Relaxed structures: amorphous SiO2/HfO2 with an oxide layer of 75% Eu and 25% P

Each slab has the added oxide between SiO2 below and HfO2 above. Learned potentials melted, quenched and relaxed it. DFT then relaxed only its middle, for up to 12 steps.

A slab (Eu6Hf24O110P2Si24), relaxed in r2SCAN:
166
Lattice="10.5 0 0 0 10.5 0 0 0 29" pbc="T T F"
O 3.003 5.303 5.059
O 2.218 7.992 5.093
O 0.328 6.162 5.292
O 0.389 10.054 5.329
O 3.007 0.001 5.622
O 3.948 2.685 5.613
Si 1.937 6.441 5.597
O 8.006 0.011 5.75
O 5.602 4.932 5.839
O 9.13 8.247 5.818
Si 4.059 4.326 5.905
Si 1.809 9.397 5.854
O 8.254 5.712 6.057
Si 9.46 9.825 6.113
Si 9.542 6.713 6.17
Si 3.913 1.186 6.332
O 5.473 0.71 6.487
Si 6.841 5.403 6.837
Si 6.946 0.243 6.994
O 2.064 6.485 7.222
O 3.537 4.511 7.386
O 1.465 8.93 7.417
O 9.767 10.467 7.603
O 6.519 6.773 7.66
O 10.076 6.903 7.697
O 3.166 1.264 7.777
O 7.665 1.368 7.945
O 7.048 4.171 7.892
O 6.835 9.361 7.864
Si 1.074 7.456 8.058
Si 9.141 1.09 8.619
Si 6.793 7.977 8.719
O 10.055 2.446 8.855
O 5.336 2.159 9.017
Si 3.414 4.658 8.955
Si 4.034 1.188 9.152
Si 6.171 3.556 9.221
O 4.601 10.201 9.241
O 2.198 3.604 9.261
O 3.143 6.138 9.517
O 4.9 4.495 9.582
O 8.154 7.756 9.558
Si 0.659 3.308 9.74
O 0.927 7.362 9.665
O 5.589 7.969 9.776
O 0.122 4.793 10.033
O 8.859 0.504 10.085
O 3.075 1.33 10.447
Si 4.717 9.161 10.457
O 6.997 3.506 10.649
O 3.239 8.488 10.747
Si 0.496 6.193 10.752
Si 3.212 6.886 10.941
O 0.763 10.424 10.915
O 0.819 2.483 11.145
Si 8.478 7.674 11.132
Si 1.764 1.127 11.381
O 9.613 6.6 11.442
Si 9.693 10.493 11.385
O 1.876 6.271 11.69
O 9.022 9.057 11.727
O 4.484 6.534 11.849
O 5.282 9.752 11.812
O 7.136 7.488 12.002
Si 6.787 3.673 12.28
O 9.432 0.788 12.728
O 6.455 5.191 12.737
Si 5.868 6.682 12.666
O 2.155 1.032 12.902
O 5.482 2.849 12.912
O 0.393 4.691 13.048
O 8.002 3.151 13.178
O 3.31 4.326 13.311
Eu 10.217 2.761 13.436
Eu 4.138 10.47 13.589
O 1.349 7.527 13.878
Eu 7.536 9.205 13.932
Si 4.381 3.399 14.002
Hf 1.823 5.467 14.005
O 5.62 7.615 13.954
O 9.318 7.789 14.303
O 6.148 0.385 14.364
O 3.773 1.994 14.646
P 0.171 7.533 14.872
Eu 6.968 2.363 15.274
O 1.447 3.579 15.405
O 5.14 3.892 15.364
O 0.355 6.094 15.467
O 3.249 9.62 15.546
O 9.354 2.298 15.609
O 8.684 10.458 15.616
O 0.692 0.698 15.733
O 3.524 5.989 15.687
Hf 2.372 1.965 16.012
O 0.44 8.509 16.023
P 9.733 0.938 16.139
Eu 4.802 7.917 16.082
O 6.892 8.717 16.061
O 7.712 4.236 16.271
Hf 4.325 4.814 17.092
Hf 1.913 9.354 17.057
Eu 0.718 4.843 17.341
O 6.586 1.301 17.406
O 3.211 3.041 17.463
Hf 7.385 9.906 17.497
O 5.844 6.316 17.603
O 2.319 0.7 17.713
O 9.55 0.778 17.671
O 3.285 8.185 17.819
O 9.384 5.964 17.893
Hf 7.56 4.935 17.968
O 2.696 5.491 18.156
O 5.705 3.886 18.427
O 5.762 9.176 18.435
O 0.687 3.044 18.626
O 0.895 8.382 18.699
O 8.322 8.666 18.72
O 8.185 3.355 19.051
Hf 2.448 1.989 19.228
Hf 6.222 2.132 19.207
Hf 2.506 7.102 19.304
Hf 9.685 7.368 19.278
Hf 6.113 7.489 19.336
Hf 9.606 1.979 19.38
O 4.362 1.391 19.724
O 7.836 0.92 19.816
O 7.742 6.314 19.797
O 0.858 0.941 19.911
O 0.793 6.109 19.854
O 4.411 6.586 19.875
O 2.596 7.469 21.438
O 6.1 7.472 21.437
O 9.603 7.469 21.435
O 2.596 2.221 21.454
O 6.093 2.222 21.451
O 9.594 2.223 21.451
O 2.599 4.939 21.637
O 6.098 4.942 21.63
O 9.598 4.941 21.635
O 2.597 10.194 21.642
O 6.096 10.195 21.646
O 9.599 10.195 21.639
Hf 0.848 0.81 21.933
Hf 4.347 0.811 21.938
Hf 7.848 0.811 21.935
Hf 0.849 6.056 21.918
Hf 4.348 6.058 21.916
Hf 7.848 6.06 21.916
Hf 2.598 3.474 23.036
Hf 6.097 3.477 23.031
Hf 9.596 3.475 23.033
Hf 2.597 8.717 23.026
Hf 6.098 8.72 23.027
Hf 9.6 8.718 23.023
O 0.843 2.176 23.408
O 4.349 2.179 23.411
O 7.845 2.181 23.407
O 7.845 4.625 23.45
O 0.847 7.42 23.394
O 4.351 7.426 23.389
O 7.85 7.427 23.389
O 0.848 4.619 23.451
O 4.349 4.623 23.452
O 0.848 9.863 23.455
O 4.344 9.866 23.46
O 7.851 9.867 23.456

A slab (Eu6Hf24O110P2Si24), relaxed in r2SCAN:
166
Lattice="10.5 0 0 0 10.5 0 0 0 29" pbc="T T F"
O 7.656 1.917 5.132
O 2.867 2.865 5.096
O 5.545 3.432 5.063
O 0.218 3.483 5.058
O 0.972 0.906 5.194
O 0.403 8.743 5.252
O 8.999 10.304 5.251
O 10.279 6.094 5.369
O 8.203 4.44 5.467
Si 1.363 2.436 5.585
Si 7.058 3.302 5.679
Si 9.795 4.607 5.819
O 2.228 7.192 5.781
Si 0.024 10.211 5.773
Si 4.264 2.882 5.942
Si 7.805 0.562 5.996
Si 0.621 7.326 5.992
O 6.435 10.212 5.992
O 4.045 9.175 6.242
O 4.459 1.349 6.471
Si 3.308 7.849 6.79
Si 5.028 10.358 6.774
O 4.31 6.599 7.08
O 1.403 2.57 7.206
O 4.238 3.925 7.2
O 6.815 3.069 7.25
O 10.083 4.404 7.43
O 0.079 10.281 7.41
O 8.265 0.832 7.541
O 2.075 5.135 7.611
O 0.199 7.421 7.576
Si 3.682 5.298 7.833
Si 1.043 3.939 8.006
O 2.537 8.238 8.179
O 5.268 10.115 8.354
Si 9.358 0.05 8.463
Si 6.271 3.671 8.605
O 6.387 5.145 8.925
Si 1.055 8.098 8.858
O 8.84 9.07 8.996
O 3.829 5.591 9.402
O 5.803 2.459 9.527
O 1.044 3.682 9.582
O 9.784 0.972 9.69
O 0.943 9.495 9.777
O 4.828 8.148 9.894
Si 5.449 9.639 9.9
O 0.796 7.03 10.057
Si 4.412 6.689 10.436
O 7.706 6.85 10.396
Si 8.218 8.394 10.374
O 3.461 2.939 10.541
O 6.936 9.427 10.571
Si 0.421 0.275 10.669
O 4.723 0.388 10.696
Si 4.792 2.005 10.723
Si 1.855 2.932 10.741
O 1.616 1.36 10.758
O 3.108 6.993 11.348
O 5.455 6.003 11.429
O 9.47 8.3 11.445
Si 7.069 5.922 11.613
Si 0.227 7.264 11.572
O 7.308 4.259 11.766
O 10.323 0.203 12.127
O 1.448 3.743 12.125
O 10.248 5.802 12.076
O 5.287 2.54 12.16
O 1.355 7.694 12.727
P 2.953 7.514 12.817
Si 6.592 3.256 12.855
Si 0.284 4.628 13.04
O 7.499 6.536 13.013
O 3.632 8.753 13.207
O 7.462 2.079 13.56
O 9.554 3.781 13.576
O 3.493 6.306 13.646
Eu 9.794 1.488 13.732
Eu 3.257 4.033 13.786
O 5.893 4.095 14.108
O 1.611 2.22 14.349
O 1.169 5.095 14.304
Eu 7.918 5.412 14.795
O 3.991 2.173 14.904
O 2.671 0.128 15.324
O 10.092 0.077 15.347
P 2.598 1.62 15.368
Eu 6.194 2.034 15.661
O 2.373 7.218 15.822
O 9.627 6.258 15.913
Eu 4.49 6.483 15.925
O 3.072 4.608 15.962
O 6.791 7.068 16.098
O 7.306 0.085 16.286
O 7.697 3.53 16.314
Hf 1.181 5.792 16.314
O 2.286 2.15 16.785
Eu 2.23 9.116 16.806
Hf 9.263 0.034 17.006
O 4.486 8.528 17.188
Hf 6.595 8.833 17.18
O 4.847 2.144 17.538
O 0.475 7.558 17.622
O 4.913 5.08 17.708
O 8.606 8.719 17.732
O 9.591 1.85 17.804
O 10.155 4.834 17.83
Hf 9.05 6.74 17.787
Hf 3.393 3.605 17.891
O 0.648 10.32 18.026
Hf 8.422 3.518 18.148
O 2.139 5.34 18.193
O 7.72 5.364 18.672
O 6.077 10.13 18.668
O 6.305 7.518 18.806
O 2.443 8.687 19.104
O 7.153 2.504 19.168
O 1.756 3.021 19.234
Hf 5.472 1.523 19.348
Hf 4.557 8.705 19.338
Hf 0.34 1.551 19.366
Hf 5.783 5.599 19.366
Hf 0.509 8.668 19.405
Hf 0.745 4.814 19.5
O 4.439 3.418 19.797
O 9.977 6.821 19.791
O 9.779 3.325 19.909
O 4.098 0.062 20.009
O 4.266 6.789 19.997
O 9.847 10.353 20.002
O 0.383 1.63 21.547
O 5.631 1.629 21.545
O 0.384 5.131 21.548
O 5.634 5.132 21.547
O 0.383 8.63 21.546
O 5.634 8.63 21.547
O 3.105 1.628 21.741
O 8.355 1.628 21.74
O 3.104 5.126 21.742
O 8.356 5.127 21.742
O 3.106 8.626 21.742
O 8.355 8.627 21.742
Hf 4.219 3.377 22.03
Hf 9.47 3.377 22.03
Hf 4.22 6.877 22.031
Hf 9.469 6.878 22.03
Hf 4.218 10.377 22.029
Hf 9.469 10.377 22.029
Hf 1.633 1.626 23.13
Hf 6.882 1.626 23.13
Hf 1.633 5.125 23.133
Hf 6.884 5.125 23.132
Hf 1.634 8.624 23.132
Hf 6.883 8.625 23.13
O 0.337 3.379 23.504
O 5.588 3.38 23.502
O 0.337 6.881 23.506
O 5.586 6.88 23.506
O 0.337 10.379 23.503
O 5.587 10.381 23.503
O 2.779 3.376 23.556
O 8.029 3.375 23.555
O 2.778 6.873 23.555
O 8.028 6.875 23.554
O 2.779 10.375 23.552
O 8.029 10.375 23.553

A slab (Eu6Hf24O110P2Si24), relaxed in r2SCAN:
166
Lattice="10.5 0 0 0 10.5 0 0 0 30" pbc="T T F"
O 1.528 5.65 5.468
O 10.086 7.745 5.567
O 4.692 8.739 5.608
O 2.846 0.21 5.716
O 0.362 1.265 5.743
O 2.357 2.89 5.669
O 7.409 8.107 5.655
O 3.949 4.829 6.093
Si 0.961 7.053 6.149
O 2.122 8.178 6.087
O 8.904 10.155 6.137
Si 1.901 1.433 6.231
Si 2.369 4.428 6.222
Si 8.849 8.543 6.288
Si 3.306 9.261 6.315
O 8.444 2.309 6.368
O 6.804 4.389 6.381
Si 5.981 8.136 6.419
Si 9.491 1.085 6.588
Si 5.364 5.053 6.862
O 5.612 6.641 6.902
Si 8.04 3.655 7.192
O 9.398 4.539 7.443
O 1.598 4.3 7.678
O 0.579 6.617 7.666
O 6.166 9.104 7.726
O 1.927 1.31 7.864
O 8.875 8.168 7.862
O 3.611 9.394 7.914
O 9.86 1.13 8.175
Si 0.256 5.11 8.181
O 5.057 4.369 8.293
O 7.438 3.297 8.669
Si 4.966 9.235 8.805
Si 0.757 1.27 8.98
Si 6.095 3.793 9.395
Si 8.744 8.238 9.464
O 5.068 0.083 9.676
O 0.023 5.155 9.774
O 0.859 2.571 9.939
O 4.867 8.053 9.917
O 8.131 9.653 9.932
O 0.881 0.026 10.003
O 7.753 7.088 10.03
O 10.218 8.048 10.121
O 5.473 2.55 10.154
O 6.533 4.895 10.444
O 2.39 7.889 10.549
Si 5.487 1.101 10.826
Si 7.392 6.018 11.182
Si 3.88 7.633 11.158
Si 0.917 7.892 11.183
Si 10.317 5.259 11.388
O 4.085 6.046 11.447
Si 1.333 2.816 11.468
Si 8.036 10.099 11.515
Si 0.402 0.127 11.559
O 6.832 0.678 11.571
O 2.84 3.33 11.576
O 9.378 0.504 11.771
O 8.785 5.474 11.781
O 4.372 1.294 12.011
O 0.686 6.502 11.974
O 0.334 3.907 12.076
O 1.283 1.342 12.214
O 0.889 9.209 12.205
O 6.45 6.287 12.498
O 8.023 8.851 12.481
Si 3.954 2.783 12.623
O 4.074 8.403 12.589
O 5.112 3.905 12.68
Si 4.988 5.53 12.707
Eu 2.966 10.455 13.591
O 3.401 2.417 14.048
O 4.314 5.905 14.126
Eu 8.364 7.983 14.518
Hf 4.422 8.001 14.702
O 4.782 9.942 14.689
O 1.544 0.474 15.054
O 10.116 6.925 15.121
O 2.609 8.413 15.055
O 9.606 9.797 15.137
O 6.348 7.06 15.261
O 7.292 10.3 15.674
O 1.304 3.838 15.78
Eu 4.167 4.07 15.866
O 9.011 1.637 16.045
P 8.701 0.134 16.093
O 6.071 2.946 16.069
Hf 1.577 1.917 16.339
Hf 0.111 5.344 16.32
O 8.842 4.495 16.4
Eu 0.915 9.019 16.438
Eu 5.27 0.746 16.572
O 3.427 2.137 16.719
P 6.471 7.26 16.837
O 7.864 7.887 16.935
Hf 7.748 3.025 17.066
O 5.259 8.216 17.06
O 1.133 6.908 17.251
O 9.079 10.085 17.483
O 1 0.574 17.649
O 6.391 5.949 17.638
O 3.673 4.867 17.764
O 6.962 1.224 18.087
O 4.006 10.491 18.249
O 0.253 4.888 18.339
O 7.284 3.733 18.868
Hf 8.557 8.716 18.937
O 0.285 8.81 18.935
O 9.599 2.103 19.245
Hf 0.825 6.819 19.177
O 9.176 6.871 19.219
O 2.916 7.161 19.365
O 6.79 7.867 19.411
Eu 4.618 8.681 19.358
Hf 0.333 0.421 19.532
O 1.729 2.265 19.607
Hf 3.684 5.31 19.577
Hf 7.397 5.755 19.597
Hf 3.517 1.267 19.754
O 4.937 2.669 19.78
Hf 6.73 1.904 19.899
Hf 0.167 3.628 19.851
O 5.483 0.098 20.322
O 1.83 4.972 20.287
O 5.543 5.331 20.282
O 8.983 10.168 20.27
O 2.142 10.287 20.314
O 9.01 4.726 20.395
O 0.262 1.135 21.9
O 3.763 1.133 21.902
O 7.265 1.136 21.901
O 0.265 6.383 21.9
O 3.764 6.383 21.897
O 7.263 6.386 21.899
O 0.268 3.857 22.096
O 3.766 3.857 22.097
O 7.266 3.858 22.095
O 0.27 9.108 22.098
O 3.766 9.107 22.098
O 7.266 9.109 22.096
Hf 2.017 4.972 22.384
Hf 5.516 4.972 22.383
Hf 9.017 4.972 22.382
Hf 2.018 10.222 22.387
Hf 5.516 10.222 22.387
Hf 9.018 10.222 22.384
Hf 0.266 2.385 23.485
Hf 3.766 2.387 23.486
Hf 7.266 2.387 23.485
Hf 0.267 7.635 23.484
Hf 3.766 7.634 23.484
Hf 7.265 7.636 23.484
O 2.014 1.094 23.857
O 5.516 1.093 23.857
O 9.016 1.09 23.857
O 2.017 3.535 23.914
O 5.517 3.534 23.911
O 9.016 3.531 23.907
O 2.018 6.343 23.854
O 5.514 6.342 23.854
O 9.015 6.34 23.854
O 2.017 8.784 23.916
O 5.516 8.783 23.912
O 9.017 8.78 23.907

A slab (Eu6Hf24O110P2Si24), relaxed in r2SCAN:
166
Lattice="10.5 0 0 0 10.5 0 0 0 30" pbc="T T F"
O 2.196 9.582 5.409
O 3.457 1.497 5.549
O 4.907 9.695 5.568
O 2.229 6.995 5.694
O 3.56 4.339 5.792
O 10.252 8.343 5.925
Si 3.481 10.419 5.98
Si 1.383 8.343 6.128
O 7.583 8.795 6.179
Si 3.714 2.834 6.478
Si 2.72 5.62 6.458
Si 6.082 9.27 6.644
O 10.402 2.577 6.689
O 9.355 0.16 6.764
O 1.267 4.969 6.779
Si 9.071 9.065 6.835
O 5.261 2.635 6.999
O 6.335 0.138 7.46
Si 9.438 1.567 7.545
Si 0.986 3.529 7.453
O 5.471 8.047 7.508
O 2.467 2.821 7.575
O 3.37 10.364 7.62
O 7.912 2.169 7.698
O 3.667 6.087 7.705
O 1.453 8.596 7.734
Si 6.341 1.71 7.815
O 9.073 8.654 8.424
Si 4.519 7.212 8.517
Si 2.511 9.425 8.638
O 0.241 3.894 8.826
O 10.253 1.353 8.939
O 9.43 6.233 9.165
O 3.45 8.221 9.228
O 6.082 1.771 9.387
O 5.303 6.25 9.494
Si 8.891 7.66 9.65
O 1.722 10.294 9.76
Si 10.334 5.065 9.915
O 7.333 7.707 10.052
Si 0.482 0.749 10.264
Si 6.284 6.642 10.694
Si 6.147 2.037 10.945
O 1.034 5.676 10.875
O 7.054 5.284 11.039
O 9.76 7.956 10.959
O 4.883 3.021 11.127
O 9.447 4.333 11.065
O 0.994 2.012 11.163
O 9.963 10.483 11.292
O 7.455 2.798 11.594
O 6.234 0.713 11.816
Si 8.042 4.295 11.803
O 3.262 4.896 11.856
O 5.465 7.279 11.879
Si 9.6 9.065 12.123
Si 1.756 5.298 12.296
Si 4.277 3.79 12.371
Eu 5.585 9.278 12.571
O 8.052 9.275 12.594
Si 0.652 2.439 12.719
O 3.655 10.393 12.663
O 1.166 3.954 12.953
O 9.661 2.414 13.233
O 5.351 4.55 13.299
O 0.098 8.762 13.319
Eu 8.133 0.938 13.357
O 3.777 2.599 13.398
O 7.955 4.757 13.388
Si 3.116 1.062 13.545
O 1.538 1.372 13.619
O 1.863 6.361 13.56
Si 6.576 5.104 14.177
O 6.423 6.706 14.475
O 4.007 7.326 14.742
O 5.822 9.018 14.853
Si 2.643 6.342 15.016
O 3.682 0.866 15.111
O 6.885 1.427 15.105
O 9.068 10.363 15.166
P 5.428 7.605 15.271
O 3.142 4.899 15.424
Eu 0.144 8.93 15.475
O 6.394 4.394 15.593
Eu 4.358 3.166 15.705
O 1.843 7.072 16.247
O 2.012 9.944 16.379
P 3.153 0.399 16.547
Eu 7.691 2.828 16.507
Eu 7.433 9.916 16.483
O 5.577 7.436 16.745
O 8.996 8.08 16.816
O 2.611 1.807 17.033
O 5.687 2.406 17.274
O 4.352 10.49 17.332
O 8.401 1.067 17.784
O 0.18 6.082 18.429
Hf 2.025 7.142 18.354
O 3.845 6.082 18.456
O 7.3 6.163 18.611
Hf 9.054 7.342 18.646
O 7.159 8.768 18.622
O 0.207 3.423 18.689
O 3.71 3.563 18.721
O 0.489 8.56 18.701
Hf 5.501 7.284 18.842
Hf 2.003 2.398 18.937
O 7.452 3.252 18.937
O 3.646 8.462 18.852
Hf 5.263 2.247 19.145
O 0.62 0.97 19.309
Hf 9.234 2.06 19.291
O 3.414 1.189 19.71
O 5.823 0.533 19.963
Hf 7.332 4.835 20.221
Hf 0.249 4.903 20.179
Hf 3.735 4.942 20.208
O 1.995 6.067 20.186
Hf 3.909 9.837 20.229
Hf 0.238 9.773 20.251
Hf 7.331 9.814 20.295
O 5.524 5.944 20.38
O 9.044 5.926 20.383
O 8.917 0.551 20.51
O 9.053 8.547 20.573
O 2.002 3.517 20.695
O 5.502 3.47 20.73
O 5.572 8.601 20.701
O 9.126 3.452 20.804
O 2.063 9.12 20.802
O 0.298 4.644 22.384
O 3.797 4.643 22.386
O 7.299 4.645 22.385
O 0.298 9.892 22.367
O 3.794 9.891 22.366
O 7.297 9.892 22.368
O 0.299 2.121 22.575
O 3.802 2.118 22.575
O 7.301 2.121 22.576
O 0.298 7.366 22.567
O 3.799 7.366 22.569
O 7.299 7.366 22.568
Hf 2.051 3.235 22.871
Hf 5.55 3.235 22.872
Hf 9.05 3.236 22.871
Hf 2.049 8.483 22.851
Hf 5.549 8.483 22.851
Hf 9.049 8.482 22.851
Hf 0.3 0.646 23.954
Hf 3.8 0.644 23.954
Hf 7.301 0.646 23.955
Hf 0.299 5.902 23.964
Hf 3.799 5.903 23.965
Hf 7.298 5.903 23.965
O 2.047 4.611 24.34
O 5.549 4.611 24.339
O 9.047 4.611 24.34
O 2.05 9.858 24.319
O 5.548 9.857 24.318
O 9.052 9.855 24.319
O 2.05 1.796 24.391
O 5.552 1.795 24.393
O 9.05 1.795 24.393
O 2.048 7.052 24.384
O 5.549 7.053 24.386
O 9.048 7.052 24.386

A slab (Eu6Hf24O110P2Si24), relaxed in r2SCAN:
166
Lattice="10.5 0 0 0 10.5 0 0 0 30" pbc="T T F"
O 2.8 1.732 5.341
O 3.78 4.45 5.434
O 2.109 9.531 5.573
O 5.702 6.305 5.689
O 2.849 6.98 5.766
Si 3.501 2.99 6.123
Si 4.111 5.93 6.085
O 8.087 7.658 6.159
Si 2.239 0.499 6.271
Si 1.842 8.138 6.415
O 0.204 7.961 6.471
O 4.866 2.257 6.613
O 8.111 5.045 6.562
Si 7.133 6.383 6.561
O 0.777 1.049 6.698
O 9.102 10.183 6.676
Si 9.228 8.556 6.929
O 8.94 2.442 6.986
Si 9.775 1.052 7.286
O 2.535 3.349 7.388
O 3.264 0.193 7.553
Si 8.142 3.76 7.587
O 4.159 5.885 7.709
O 6.579 3.515 7.865
O 2.259 8.384 7.984
Si 5.511 2.351 8.088
O 6.653 6.576 8.103
O 4.837 8.443 8.117
Si 3.508 9.333 8.447
O 8.918 8.432 8.519
Si 5.133 6.892 8.552
O 6.283 1.079 8.733
O 9.939 0.973 8.905
Si 2.794 3.078 8.957
O 8.663 4.085 9.098
O 4.367 2.756 9.156
O 1.732 1.992 9.491
O 3.49 9.732 9.975
Si 0.291 1.636 10.128
O 2.722 4.302 10.074
O 4.783 6.679 10.099
Si 8.603 8.59 10.066
Si 6.85 0.78 10.255
O 7.93 10.055 10.311
O 7.577 7.378 10.468
Si 8.527 3.498 10.594
O 7.478 2.229 10.755
O 10.029 2.917 10.809
O 9.928 8.277 10.988
O 5.634 0.245 11.197
O 0.431 0.528 11.282
Si 4.205 9.974 11.403
O 8.086 4.821 11.511
Si 3.369 4.191 11.59
Si 7.542 6.37 11.727
Si 4.607 6.861 11.7
O 4.863 3.719 11.866
O 4.369 8.448 12.028
O 3.236 0.448 12.202
O 3.395 5.829 12.202
O 6.043 6.377 12.346
O 2.371 3.129 12.384
Si 9.993 8.03 12.605
O 8.521 7.164 12.819
Si 10.494 0.548 12.853
O 9.281 1.494 13.211
Si 2.734 1.686 13.169
O 10.1 9.502 13.259
O 0.434 7.069 13.487
O 1.289 1.101 13.718
Eu 5.74 3.064 13.825
O 3.88 1.969 14.208
O 6.881 1.351 14.696
O 7.894 4.076 14.792
Eu 8.921 6.086 14.873
Eu 2.155 6.327 14.856
Eu 9.335 2.416 15.174
O 3.87 7.484 15.193
O 0.123 4.717 15.261
O 6.831 6.52 15.517
O 6.533 9.556 15.613
O 5.115 3.712 15.824
P 6.739 0.532 15.973
Hf 5.569 7.835 16.077
O 2.559 4.586 16.391
O 8.138 0.776 16.658
O 0.813 2.414 16.732
O 5.627 1.002 16.897
Eu 7.014 4.595 16.905
Si 4.019 4.135 16.953
Hf 0.568 4.317 17.104
O 1.401 6.907 17.063
O 8.928 6.115 17.165
O 9.031 3.264 17.401
O 4.902 5.47 17.411
O 1.436 9.398 17.479
O 5.656 7.962 18.01
O 3.81 2.938 18.093
P 1.506 8.024 18.099
Eu 1.653 1.066 18.223
Hf 8.447 1.703 18.582
O 6.711 2.944 18.622
O 3.611 0.222 18.923
Hf 5.186 1.481 18.93
O 10.058 0.491 18.991
O 10.478 5.024 18.953
O 2.778 7.968 19.024
O 6.912 0.351 19.105
O 6.983 5.609 19.097
Hf 8.95 6.408 19.107
O 0.261 7.88 19.093
O 3.266 5.378 19.211
Hf 4.913 6.491 19.216
O 1.548 2.746 19.901
O 8.417 8.195 19.947
O 8.695 2.804 20.287
Hf 3.227 3.929 20.42
Hf 6.835 4.008 20.432
Hf 3.492 9.401 20.42
Hf 10.131 9.523 20.358
O 5.043 2.804 20.492
O 5.103 8.105 20.521
Hf 6.803 9.365 20.463
Hf 10.482 3.875 20.566
O 1.567 10.116 20.795
O 5.116 0.098 20.946
O 5.199 5.29 20.94
O 8.724 5.295 20.917
O 1.572 5.039 21.103
O 8.524 10.455 21.058
O 3.351 4.057 22.582
O 6.851 4.056 22.584
O 10.35 4.058 22.585
O 3.351 9.306 22.582
O 6.85 9.307 22.583
O 10.349 9.308 22.582
O 3.351 1.333 22.778
O 6.851 1.334 22.78
O 10.35 1.335 22.779
O 3.351 6.584 22.78
O 6.852 6.583 22.779
O 10.352 6.586 22.776
Hf 1.6 0.222 23.064
Hf 5.101 0.221 23.067
Hf 8.6 0.222 23.067
Hf 1.6 5.472 23.067
Hf 5.101 5.472 23.067
Hf 8.601 5.471 23.067
Hf 3.351 2.807 24.166
Hf 6.851 2.809 24.168
Hf 10.351 2.807 24.168
Hf 3.351 8.057 24.167
Hf 6.852 8.056 24.166
Hf 10.351 8.056 24.165
O 1.604 4.102 24.539
O 5.097 4.102 24.54
O 8.598 4.103 24.542
O 1.599 9.352 24.538
O 5.1 9.351 24.54
O 8.599 9.352 24.54
O 1.6 1.661 24.59
O 5.101 1.661 24.591
O 8.601 1.663 24.592
O 1.6 6.911 24.592
O 5.102 6.911 24.592
O 8.603 6.911 24.592
